Relaxed structures: Al0.0625Ga0.9375As0.5625Sb0.4375/In0.5Al0.5As on In0.375Al0.625As(001)

Each layer is strained to the substrate's lattice, and an alloy is one quasirandom cell.

A superlattice of the two layers (Al14As39Ga22In12Sb9), relaxed in r2SCAN:
96
Lattice="8.235 0 0 0 8.235 0 0 0 35.3863" pbc="T T T"
Ga 4.141 0.01 0.792
Ga 4.225 4.113 0.773
Ga 8.127 4.138 0.773
Al 8.215 8.218 0.806
As 6.169 0.008 2.207
Sb 2.066 4.127 2.235
As 2.071 8.233 2.17
As 6.168 4.105 2.27
Ga 6.107 6.206 3.606
Ga 2.062 1.945 3.691
Ga 6.173 2.021 3.66
Ga 2.148 6.301 3.669
As 4.122 2.011 5.07
As 8.231 1.987 5.079
As 4.139 6.236 5.087
Sb 8.231 6.219 5.142
Ga 4.116 4.118 6.376
Ga 0.006 3.982 6.49
Ga 4.13 0.016 6.565
Ga 8.227 0.109 6.677
As 2.092 0.048 8.025
As 6.145 0.051 8.013
Sb 2.098 4.089 8.022
Sb 6.142 4.085 8.017
Ga 6.177 6.3 9.433
Ga 2.057 6.284 9.46
Ga 2.166 1.97 9.572
Ga 6.074 1.951 9.552
As 4.135 1.987 11.041
Sb 4.131 6.23 11.037
Sb 8.222 2.005 11.056
Sb 8.218 6.248 11.055
Ga 4.195 4.002 12.43
Ga 4.118 0.102 12.617
Ga 8.126 4.122 12.566
Al 0.004 0.016 12.763
Sb 2.1 4.088 13.986
As 6.106 4.087 13.977
As 6.131 0.041 14.061
As 2.106 0.059 14.087
Ga 6.046 6.165 15.361
Ga 2.207 6.255 15.442
Ga 6.144 2.082 15.478
Ga 2.079 2.014 15.595
Sb 8.223 6.108 16.805
As 8.192 2.126 16.892
As 4.149 6.189 16.937
As 4.154 2.05 16.976
Al 4.134 4.127 18.334
Al 8.212 4.043 18.407
Al 4.157 8.225 18.366
In 8.18 0.054 18.477
As 2.075 4.097 19.698
As 2.188 0.009 19.819
As 6.153 4.191 19.786
As 6.024 8.151 19.952
Al 6.137 6.126 21.335
In 2.125 2.092 21.382
In 6.116 2.102 21.394
In 2.096 6.135 21.351
As 8.122 6.165 22.767
As 0.005 2.053 22.896
As 4.234 6.049 22.892
As 4.117 2.161 23.061
In 8.196 4.149 24.439
In 4.153 8.177 24.447
In 8.192 8.188 24.434
Al 4.15 4.155 24.453
As 2.162 4.232 25.875
As 6.064 4.119 25.993
As 2.053 8.122 25.992
As 6.176 8.23 26.109
In 2.097 2.096 27.411
Al 6.141 2.091 27.422
Al 2.092 6.137 27.406
Al 6.144 6.141 27.417
As 0.003 6.047 28.722
As 8.13 2.173 28.843
As 4.116 6.167 28.852
As 4.228 2.06 28.967
In 8.212 8.189 30.239
Al 4.148 4.149 30.301
Al 8.201 4.154 30.281
Al 4.141 8.197 30.288
As 2.05 4.127 31.606
As 6.181 4.239 31.725
As 2.146 8.227 31.696
As 6.089 8.106 31.769
In 2.058 2.089 33.246
In 6.181 2.056 33.2
In 2.075 6.147 33.275
Al 6.163 6.172 33.265
As 4.143 2.063 34.813
As 8.214 2.051 34.837
As 4.229 6.172 34.785
As 8.125 6.189 34.758
